Relaxed surfaces of FeOF (Pnma)

Miller indices refer to the conventional cell with roughly a = 18.7 Å, b = 3.0 Å, c = 4.8 Å. A slab's termination, or an adsorbate's site, needn't be the most stable one. Unless it was free, the lattice is the bulk crystal's, which may come from another functional.

A (100) slab (8 F, 8 Fe and 8 O atoms), relaxed in r2SCAN+U:
24
Lattice="3.0413 0 0 0 4.7903 0 0 0 32.6057" pbc="T T F"
F 2.281 0.702 7.039
Fe 0.76 0.062 8.188
O 2.281 3.801 8.812
O 0.76 1.434 9.434
Fe 2.281 2.426 10.065
F 0.76 3.359 11.207
F 2.281 1.49 11.931
Fe 0.76 2.412 13.078
O 2.281 3.373 13.743
O 0.76 0.958 14.258
Fe 2.281 0.023 14.952
F 0.76 3.864 16.068
F 2.281 1.469 16.537
Fe 0.76 2.418 17.653
O 2.281 3.354 18.348
O 0.76 0.978 18.861
Fe 2.281 0.018 19.528
F 0.76 3.891 20.677
F 2.281 0.973 21.396
Fe 0.76 0.046 22.541
O 2.281 3.845 23.174
O 0.76 1.421 23.793
Fe 2.281 2.472 24.419
F 0.76 3.111 25.569

A (310) slab (32 F, 32 Fe and 32 O atoms), relaxed in r2SCAN+U:
96
Lattice="4.7903 0 0 0 20.9937 0 0 0 25.9334" pbc="T T F"
O 3.818 1.006 7.174
F 4.371 19.032 7.28
O 3.244 16.349 7.811
Fe 2.485 1.934 7.903
F 1.183 3.303 8.204
F 3.703 13.574 8.235
Fe 4.696 20.737 8.185
O 3.312 10.814 8.447
Fe 4.558 17.398 8.407
F 2.812 7.935 8.496
O 1.503 0.566 8.711
Fe 2.433 15.089 8.836
O 3.924 5.208 8.965
Fe 4.496 12.006 9.059
O 0.844 16.044 9.275
F 0.979 18.846 9.263
Fe 2.362 9.645 9.445
F 3.44 2.344 9.541
Fe 2.677 6.321 9.592
F 1.358 13.32 9.576
Fe 0.119 3.997 9.887
O 0.837 10.65 9.926
O 3.866 20.567 9.882
F 3.761 17.707 10.233
F 1.399 7.828 10.439
Fe 2.421 0.627 10.47
O 1.582 5.011 10.49
O 3.235 14.994 10.556
F 3.738 12.253 10.879
F 1.066 2.122 10.958
Fe 4.757 15.991 11.004
Fe 0.082 19.345 11.003
O 3.273 9.519 11.13
F 3.453 6.649 11.395
Fe 2.281 13.64 11.519
O 3.999 3.88 11.646
Fe 4.759 10.55 11.643
O 1.534 20.375 11.553
F 0.956 17.619 11.828
O 0.854 14.697 12.061
F 3.449 1.067 12.175
Fe 2.493 4.864 12.179
Fe 2.294 8.254 12.201
F 1.364 11.977 12.373
Fe 0.081 2.559 12.687
O 0.841 9.285 12.745
O 3.941 19.302 12.682
F 3.883 16.397 12.937
F 1.488 6.5 12.995
O 3.236 13.612 13.185
Fe 2.476 20.338 13.246
O 1.545 3.595 13.251
F 3.759 10.919 13.557
Fe 4.688 14.643 13.73
F 1.053 0.837 13.757
Fe 0.097 18.033 13.754
O 3.25 8.2 13.87
F 3.352 5.279 14.104
Fe 2.363 12.346 14.288
O 1.603 19.017 14.288
O 3.929 2.522 14.38
Fe 4.676 9.257 14.412
F 1.057 16.248 14.537
O 0.878 13.378 14.8
Fe 2.477 3.552 14.93
Fe 2.362 6.907 14.928
F 3.46 20.776 14.974
F 1.343 10.644 15.051
O 0.84 7.904 15.375
O 3.976 17.886 15.443
Fe 0.025 1.277 15.463
F 3.794 15.068 15.493
F 1.366 5.19 15.699
O 3.232 12.247 16.004
Fe 2.514 18.9 16.046
O 1.471 2.331 16.05
Fe 0.281 16.576 16.341
F 3.753 9.577 16.354
F 1.044 20.554 16.392
Fe 4.757 13.252 16.485
F 3.375 4.052 16.669
O 3.241 6.854 16.657
Fe 2.101 10.891 16.872
O 1.528 17.688 16.968
Fe 0.04 7.808 17.095
O 3.897 1.339 17.221
F 0.418 14.961 17.435
Fe 2.165 5.5 17.525
O 0.917 12.083 17.483
Fe 2.3 2.16 17.748
F 1.307 9.323 17.696
F 3.576 19.596 17.729
Fe 0.089 20.965 18.03
O 0.85 6.548 18.121
F 1.977 3.866 18.653
O 1.42 0.899 18.76

A (301) slab (24 F, 24 Fe and 24 O atoms), relaxed in r2SCAN+U:
72
Lattice="3.0413 0 0 0 23.7491 0 0 0 25.8189" pbc="T T F"
O 0.76 18.801 6.995
F 2.281 10.63 7.656
O 0.76 1.562 8.048
F 0.76 5.75 7.986
Fe 2.281 18.937 7.986
Fe 2.281 7.164 8.298
O 0.76 8.302 8.285
O 2.281 20.803 8.496
F 2.281 16.874 8.615
Fe 0.76 10.12 8.852
Fe 2.281 1.66 9.051
Fe 0.76 21.806 9.055
F 2.281 23.245 9.105
F 0.76 12.31 9.177
O 2.281 3.572 9.433
O 0.76 14.759 9.503
Fe 2.281 13.649 9.592
F 0.76 18.609 9.642
Fe 0.76 4.612 9.811
F 2.281 6.164 10.003
Fe 0.76 16.67 10.024
O 2.281 10.02 10.096
F 0.76 1.475 10.68
O 0.76 21.675 10.899
O 2.281 16.502 11.204
F 2.281 13.19 11.47
O 0.76 4.585 11.701
F 0.76 8.431 11.935
Fe 2.281 9.896 11.955
Fe 2.281 21.795 12.057
F 2.281 19.715 12.343
O 0.76 11.02 12.377
O 2.281 23.626 12.424
Fe 0.76 1.015 12.686
F 2.281 2.501 12.828
Fe 2.281 4.6 12.822
Fe 0.76 12.79 12.98
F 0.76 14.889 12.974
Fe 2.281 16.375 13.116
O 2.281 6.371 13.426
O 0.76 17.514 13.379
F 0.76 21.425 13.459
Fe 0.76 19.344 13.745
Fe 0.76 7.494 13.849
F 2.281 8.959 13.868
O 2.281 12.805 14.102
F 0.76 4.2 14.333
O 0.76 0.888 14.599
O 2.281 19.465 14.903
F 2.281 15.915 15.122
O 0.76 7.369 15.707
Fe 2.281 0.72 15.778
F 0.76 11.227 15.799
Fe 2.281 12.779 15.991
Fe 0.76 3.741 16.211
F 2.281 22.53 16.161
O 2.281 2.631 16.299
O 0.76 13.819 16.37
F 2.281 5.08 16.626
F 0.76 17.894 16.697
Fe 2.281 19.333 16.747
Fe 0.76 15.731 16.751
Fe 2.281 7.271 16.951
F 0.76 0.516 17.187
O 0.76 20.336 17.307
O 2.281 9.089 17.518
Fe 0.76 10.227 17.505
F 2.281 11.64 17.817
O 2.281 15.829 17.754
Fe 0.76 22.202 17.816
F 0.76 6.761 18.148
O 2.281 22.338 18.808

A (100) slab (8 F, 8 Fe and 8 O atoms), relaxed in r2SCAN+U:
24
Lattice="3.0413 0 0 0 4.7903 0 0 0 32.3977" pbc="T T F"
F 2.281 0.708 7.057
Fe 0.76 0.107 8.223
O 2.281 3.865 8.884
O 0.76 1.518 9.424
Fe 2.281 2.466 10.118
F 0.76 3.404 11.237
F 2.281 1.004 11.697
Fe 0.76 0.067 12.82
O 2.281 3.929 13.528
O 0.76 1.516 14.013
Fe 2.281 2.465 14.695
F 0.76 3.347 15.873
F 2.281 1.444 16.525
Fe 0.76 2.326 17.703
O 2.281 3.275 18.385
O 0.76 0.862 18.87
Fe 2.281 4.724 19.578
F 0.76 3.786 20.7
F 2.281 1.385 21.16
Fe 0.76 2.325 22.279
O 2.281 3.272 22.973
O 0.76 0.926 23.513
Fe 2.281 4.684 24.174
F 0.76 4.082 25.341

A (001) slab (24 F, 24 Fe and 24 O atoms), relaxed in r2SCAN+U:
72
Lattice="3.0413 0 0 0 18.9074 0 0 0 28.1109" pbc="T T F"
F 2.281 8.098 6.633
O 0.76 11.962 7.023
F 2.281 4.484 7.189
O 0.76 15.773 7.159
Fe 2.281 11.404 7.841
Fe 0.76 7.885 7.916
Fe 2.281 15.51 8.125
Fe 0.76 3.597 8.166
F 0.76 9.722 8.36
O 2.281 2.612 8.809
O 2.281 7.198 8.904
F 0.76 14.393 9.281
F 0.76 0.363 9.489
O 2.281 16.803 9.509
F 0.76 4.986 9.609
O 2.281 12.076 9.595
Fe 2.281 1.517 10.36
Fe 2.281 6.181 10.51
Fe 0.76 12.804 10.519
Fe 0.76 17.419 10.479
O 0.76 2.283 11.266
O 0.76 6.921 11.366
F 2.281 18.633 11.389
F 2.281 13.905 11.551
F 2.281 4.602 11.867
O 0.76 16.24 11.945
F 2.281 9.166 11.988
O 0.76 11.636 12.011
Fe 0.76 3.42 12.772
Fe 0.76 8.013 12.915
Fe 2.281 15.512 12.857
Fe 2.281 10.998 12.962
O 2.281 2.693 13.665
O 2.281 7.284 13.807
F 0.76 9.813 13.891
F 0.76 14.428 13.876
F 0.76 0.359 14.22
F 0.76 4.975 14.235
O 2.281 16.738 14.304
O 2.281 12.146 14.446
Fe 2.281 1.545 15.149
Fe 0.76 17.466 15.196
Fe 2.281 6.059 15.254
Fe 0.76 12.874 15.339
O 0.76 2.183 16.1
F 2.281 18.619 16.123
O 0.76 6.787 16.166
F 2.281 14.055 16.244
F 2.281 4.451 16.56
F 2.281 9.179 16.722
O 0.76 16.375 16.745
O 0.76 11.737 16.845
Fe 0.76 3.35 17.592
Fe 0.76 7.965 17.632
Fe 2.281 15.634 17.6
Fe 2.281 10.97 17.751
O 2.281 2.622 18.516
F 0.76 14.44 18.502
O 2.281 7.349 18.602
F 0.76 9.817 18.622
F 0.76 4.939 18.829
O 2.281 16.652 19.207
O 2.281 12.065 19.302
F 0.76 0.268 19.751
Fe 0.76 13.05 19.945
Fe 2.281 6.056 19.986
Fe 0.76 17.339 20.195
Fe 2.281 1.951 20.27
F 2.281 13.938 20.922
O 0.76 6.319 20.952
O 0.76 2.508 21.088
F 2.281 17.552 21.478

A (201) slab (24 F, 24 Fe and 24 O atoms, net moment 0.5 μB), relaxed in r2SCAN+U with the first 35 atoms held:
72
Lattice="3.0413 0 0 0 21.1962 0 0 0 28.7438" pbc="T T F"
F 0.76 8.521 11.343
F 2.281 13.312 11.548
Fe 2.281 9.972 11.599
Fe 2.281 4.593 11.783
O 2.281 16.623 11.976
O 0.76 11.011 12.135
O 2.281 6.311 12.54
O 0.76 0.699 12.699
Fe 0.76 12.728 12.893
F 0.76 4.01 13.128
Fe 0.76 7.349 13.076
F 2.281 8.801 13.332
F 0.76 14.789 13.485
Fe 2.281 16.218 13.809
F 2.281 19.622 13.773
Fe 2.281 0.516 13.853
O 2.281 12.511 14.038
O 0.76 17.271 14.312
O 2.281 2.217 14.637
O 0.76 6.976 14.91
Fe 0.76 3.269 15.139
Fe 0.76 18.971 15.095
F 0.76 21.061 15.175
F 2.281 4.698 15.464
F 0.76 10.686 15.616
F 2.281 15.477 15.821
Fe 2.281 12.138 15.873
Fe 2.281 6.759 16.056
O 2.281 18.788 16.249
O 0.76 13.176 16.408
O 2.281 8.476 16.813
O 0.76 2.864 16.972
Fe 0.76 14.894 17.166
Fe 0.76 9.515 17.349
F 0.76 6.175 17.401
F 0.76 6.653 6.95
F 2.281 11.356 7.436
Fe 2.281 7.847 7.628
O 0.76 8.988 7.766
O 2.281 4.207 8.141
O 0.76 19.729 8.335
Fe 0.76 10.748 8.585
Fe 0.76 4.977 8.759
F 2.281 6.708 9.119
F 0.76 12.835 9.152
Fe 2.281 19.635 9.333
F 2.281 17.498 9.5
Fe 2.281 14.137 9.731
O 2.281 10.398 9.769
O 0.76 15.239 9.927
O 2.281 0.186 10.201
O 0.76 4.779 10.634
Fe 0.76 16.974 10.823
Fe 0.76 1.083 10.893
F 0.76 18.979 10.862
F 2.281 2.535 11.167
F 2.281 10.928 17.628
F 0.76 17.001 17.794
F 2.281 0.499 18.083
Fe 2.281 2.497 18.126
Fe 2.281 18.394 18.057
O 2.281 14.735 18.195
O 0.76 19.311 18.757
O 2.281 4.212 19.024
Fe 0.76 5.284 19.233
O 0.76 9.101 19.203
F 0.76 1.971 19.448
Fe 0.76 21.039 19.618
F 2.281 6.647 19.887
Fe 2.281 8.612 20.29
O 2.281 20.955 20.621
F 0.76 8.457 21.575

A (101) slab (24 F, 24 Fe and 24 O atoms), relaxed in r2SCAN+U:
72
Lattice="3.0413 0 0 0 19.5048 0 0 0 32.2182" pbc="T T F"
F 2.281 5.782 7.229
Fe 0.76 5.35 8.475
F 0.76 7.137 9.279
O 2.281 4.598 9.359
O 0.76 14.101 9.947
Fe 2.281 8.361 10.232
F 0.76 2.497 10.418
O 0.76 9.385 10.595
F 2.281 11.682 10.622
Fe 2.281 13.795 10.902
O 2.281 0.007 11.092
Fe 2.281 3.726 11.113
Fe 0.76 0.758 11.775
O 0.76 4.72 11.784
F 2.281 7.086 11.777
Fe 0.76 10.894 11.813
O 2.281 15.277 12.156
F 0.76 12.838 12.267
F 2.281 2.263 12.437
O 2.281 10.31 12.863
Fe 0.76 6.169 12.981
Fe 0.76 15.953 13.064
O 0.76 0.097 13.57
F 2.281 17.281 13.696
F 0.76 8.106 13.877
O 2.281 5.73 14.023
Fe 2.281 9.427 14.535
Fe 2.281 19.175 14.633
O 0.76 15.118 14.715
F 0.76 3.63 15.108
O 0.76 10.329 15.279
F 2.281 12.732 15.257
O 2.281 1.197 15.743
Fe 2.281 4.976 15.752
Fe 2.281 14.743 15.824
F 0.76 18.328 15.895
F 2.281 8.238 16.32
Fe 0.76 11.823 16.392
Fe 0.76 2.085 16.463
O 0.76 5.864 16.472
O 2.281 16.237 16.937
F 0.76 13.834 16.959
F 2.281 3.432 17.107
O 2.281 11.448 17.501
Fe 0.76 7.392 17.583
Fe 0.76 17.139 17.681
O 0.76 1.332 18.192
F 2.281 18.46 18.339
F 0.76 9.285 18.52
O 2.281 6.964 18.646
Fe 2.281 0.892 19.234
Fe 2.281 10.613 19.152
O 0.76 16.257 19.352
F 0.76 4.798 19.779
F 2.281 13.728 19.949
O 0.76 11.289 20.06
O 2.281 2.342 20.431
Fe 2.281 6.304 20.44
Fe 2.281 15.672 20.402
F 0.76 19.48 20.438
Fe 0.76 3.335 21.102
O 0.76 7.055 21.123
Fe 0.76 12.771 21.313
F 0.76 14.884 21.594
O 2.281 17.181 21.62
F 2.281 4.564 21.797
Fe 0.76 18.205 21.984
O 2.281 12.465 22.268
O 0.76 2.463 22.857
F 2.281 19.43 22.936
Fe 2.281 1.712 23.741
F 0.76 1.281 24.987

A (311) slab (40 F, 40 Fe and 40 O atoms), relaxed in r2SCAN+U:
120
Lattice="5.6742 0 0 -0.7841 20.4162 0 0 0 26.0618" pbc="T T F"
O 5.048 0.77 7.127
O 3.79 16.646 7.216
F 2.211 18.922 7.23
F 3.684 8.46 7.598
F 0.33 13.858 7.624
O 4.784 11.222 7.706
O 1.852 11.352 7.709
Fe 4.676 15.184 7.725
F 1.108 3.223 7.842
F 3.233 14.001 8.019
Fe -0.089 4.82 8.128
Fe 3.283 10.368 8.108
Fe 3.746 0.063 8.224
Fe 2.563 17.363 8.331
Fe 0.516 1.437 8.376
O 3.875 5.678 8.623
Fe 2.706 7.111 8.606
F 1.537 8.767 8.695
Fe 0.451 12.075 8.665
F 4.475 3.237 8.776
O 1.09 6.11 8.793
O 2.033 0.491 9.004
F 0.526 18.15 9.431
O 1.963 16.002 9.506
O 4.885 0.783 9.589
O 4.754 15.581 9.552
F 3.044 18.802 9.557
O 3.232 10.294 10.029
Fe 3.136 14.537 9.973
Fe 3.686 4.413 10.122
F 4.392 12.879 10.087
O 0.366 10.855 10.224
F 1.571 13.277 10.182
F 2.588 7.422 10.545
Fe 1.574 9.504 10.55
Fe 0.4 16.416 10.593
Fe 1.253 19.688 10.604
Fe 0.906 6.135 10.753
F 0.06 8 10.857
O 2.062 4.687 11.004
O 4.963 5.2 11.198
Fe 4.44 11.185 11.17
F 0.808 2.235 11.262
F 3.657 2.686 11.3
Fe 4.951 0.974 11.433
O -0.307 19.946 11.656
O 3.287 0.008 11.799
F 4.481 17.18 11.821
F 1.237 17.868 11.796
O 3.115 14.663 11.86
O 0.345 15.099 12.018
F 2.783 11.927 12.335
Fe 1.541 13.679 12.322
Fe 2.014 3.359 12.44
O 1.565 9.401 12.474
O 4.381 9.84 12.565
F -0.028 12.351 12.552
F 0.799 6.571 12.79
Fe -0.061 8.492 12.9
Fe 4.392 15.431 12.995
Fe -0.339 18.622 13.041
Fe 4.898 5.146 13.136
F 4.038 7.066 13.247
F 4.865 1.286 13.485
O 0.456 3.798 13.472
O 3.272 4.237 13.563
Fe 2.823 10.278 13.597
F 2.054 1.71 13.702
Fe 2.512 20.375 13.714
O 3.709 18.955 14.019
O 1.55 13.629 14.238
F 2.816 16.185 14.242
F -0.428 16.874 14.216
O 0.938 19.391 14.177
O 4.36 14.108 14.381
Fe -0.114 12.663 14.604
F 1.18 10.951 14.736
O -0.126 8.438 14.839
F 4.029 11.403 14.775
Fe 0.397 2.452 14.867
O 2.775 8.95 15.032
F 4.778 5.637 15.18
Fe 3.931 7.502 15.283
Fe 2.8 14.366 15.433
Fe 3.653 17.638 15.444
Fe 3.263 4.133 15.487
F 2.25 6.214 15.492
O 4.471 2.782 15.813
F 3.266 0.36 15.855
F 0.445 0.758 15.949
Fe 1.151 9.225 15.915
O 1.605 3.343 16.008
Fe 0.917 19.516 16.064
O -0.048 12.853 16.448
F 1.008 15.252 16.481
O 2.09 18.052 16.53
O -0.701 18.472 16.485
F 3.526 15.904 16.607
O 2.804 13.147 17.033
O 3.747 7.527 17.243
F 3.3 4.87 17.341
F 0.365 10.4 17.263
Fe 4.386 1.562 17.372
Fe 2.131 6.526 17.43
O 0.962 7.959 17.413
Fe 4.322 12.201 17.661
Fe 1.492 16.69 17.705
Fe 1.091 13.575 17.813
Fe 1.554 3.269 17.928
Fe 4.926 8.817 17.908
F 0.821 20.053 18.017
F 3.729 10.414 18.193
O 2.985 2.285 18.328
O 0.053 2.415 18.331
Fe -0.622 18.869 18.313
F 1.154 5.177 18.439
F 3.723 20.195 18.413
F 1.842 15.131 18.807
O 0.264 17.407 18.821
O -0.211 12.868 18.91
